Relaxed surfaces of YOF (P4/nmm)

Miller indices refer to the conventional cell with roughly a = 3.8 Å, c = 5.4 Å. A slab's termination, or an adsorbate's site, needn't be the most stable one. Unless it was free, the lattice is the bulk crystal's, which may come from another functional.

A (001) slab (4 F, 4 O and 4 Y atoms), relaxed in r2SCAN:
12
Lattice="3.8333 0 0 0 3.8333 0 0 0 26.2007" pbc="T T F"
F 0.958 2.875 7.909
Y 0.958 0.958 9.187
O 2.875 0.958 10.166
O 0.958 2.875 10.533
Y 2.875 2.875 11.518
F 2.875 0.958 12.924
F 0.958 2.875 13.276
Y 0.958 0.958 14.682
O 2.875 0.958 15.668
O 0.958 2.875 16.035
Y 2.875 2.875 17.013
F 2.875 0.958 18.292

A (001) slab with F4Y2 beyond the crystal's formula (12 F, 8 O and 10 Y atoms, net moment 2 μB), relaxed in r2SCAN:
30
Lattice="5.4212 0 0 0 5.4212 0 0 0 29.3476" pbc="T T F"
Y 4.066 0 8.203
F 2.737 1.329 9.225
F 5.395 1.329 9.225
F 2.737 4.092 9.225
F 5.395 4.092 9.225
Y 1.355 0 10.797
Y 4.066 2.711 10.797
O 0 1.355 11.949
O 2.711 1.355 11.949
O 0 4.066 11.949
O 2.711 4.066 11.949
Y 4.066 0 13.102
Y 1.355 2.711 13.099
F 0 1.355 14.674
F 2.71 1.355 14.674
F 0 4.066 14.674
F 2.71 4.066 14.674
Y 1.355 0 16.249
Y 4.066 2.711 16.246
O 0 1.356 17.399
O 2.711 1.356 17.399
O 0 4.065 17.399
O 2.711 4.065 17.399
Y 4.066 0 18.55
Y 1.355 2.711 18.55
F 2.737 1.382 20.122
F 5.395 1.382 20.122
F 2.737 4.039 20.122
F 5.395 4.039 20.122
Y 4.066 2.711 21.145

A (001) slab with Y2O2 beyond the crystal's formula (4 F, 6 O and 6 Y atoms, net moment 1.7 μB), relaxed in r2SCAN:
16
Lattice="3.8333 0 0 0 3.8333 0 0 0 28.5042" pbc="T T F"
Y 0.958 0.958 7.695
O 2.875 0.958 8.809
O 0.958 2.875 8.809
Y 2.875 2.875 9.955
F 2.875 0.958 11.528
F 0.958 2.875 11.528
Y 0.958 0.958 13.1
O 2.875 0.958 14.252
O 0.958 2.875 14.252
Y 2.875 2.875 15.404
F 2.875 0.958 16.976
F 0.958 2.875 16.976
Y 0.958 0.958 18.55
O 2.875 0.958 19.695
O 0.958 2.875 19.695
Y 2.875 2.875 20.809

A (001) slab with Y2O2 beyond the crystal's formula (10 F, 12 O and 12 Y atoms, net moment 1.9 μB), relaxed in r2SCAN:
34
Lattice="3.8333 0 0 0 7.6667 0 0 0 31.6511" pbc="T T F"
F 0.958 0.954 7.921
Y 0.958 2.788 9.24
Y 0.958 6.789 9.244
O 2.875 2.829 10.297
O 0.958 4.788 10.338
O 2.875 6.749 10.304
O 0.958 0.956 10.55
Y 2.875 4.788 11.445
Y 2.875 0.957 11.598
F 2.875 2.886 13.04
F 0.958 4.793 13.091
F 2.875 6.698 13.055
F 0.958 0.957 13.2
Y 0.958 2.88 14.671
Y 0.958 6.704 14.675
O 2.875 2.876 15.785
O 0.958 4.793 15.846
O 2.875 6.707 15.805
O 0.958 0.957 15.866
Y 2.875 0.953 16.98
Y 2.875 4.796 16.976
F 2.875 2.876 18.451
F 0.958 0.948 18.611
F 0.958 4.802 18.596
F 2.875 6.707 18.56
Y 0.958 2.876 20.053
Y 0.958 6.713 20.206
O 2.875 2.877 21.102
O 0.958 4.751 21.347
O 2.875 6.712 21.313
O 0.958 1.004 21.354
Y 2.875 1.045 22.411
Y 2.875 4.711 22.407
F 2.875 2.879 23.73
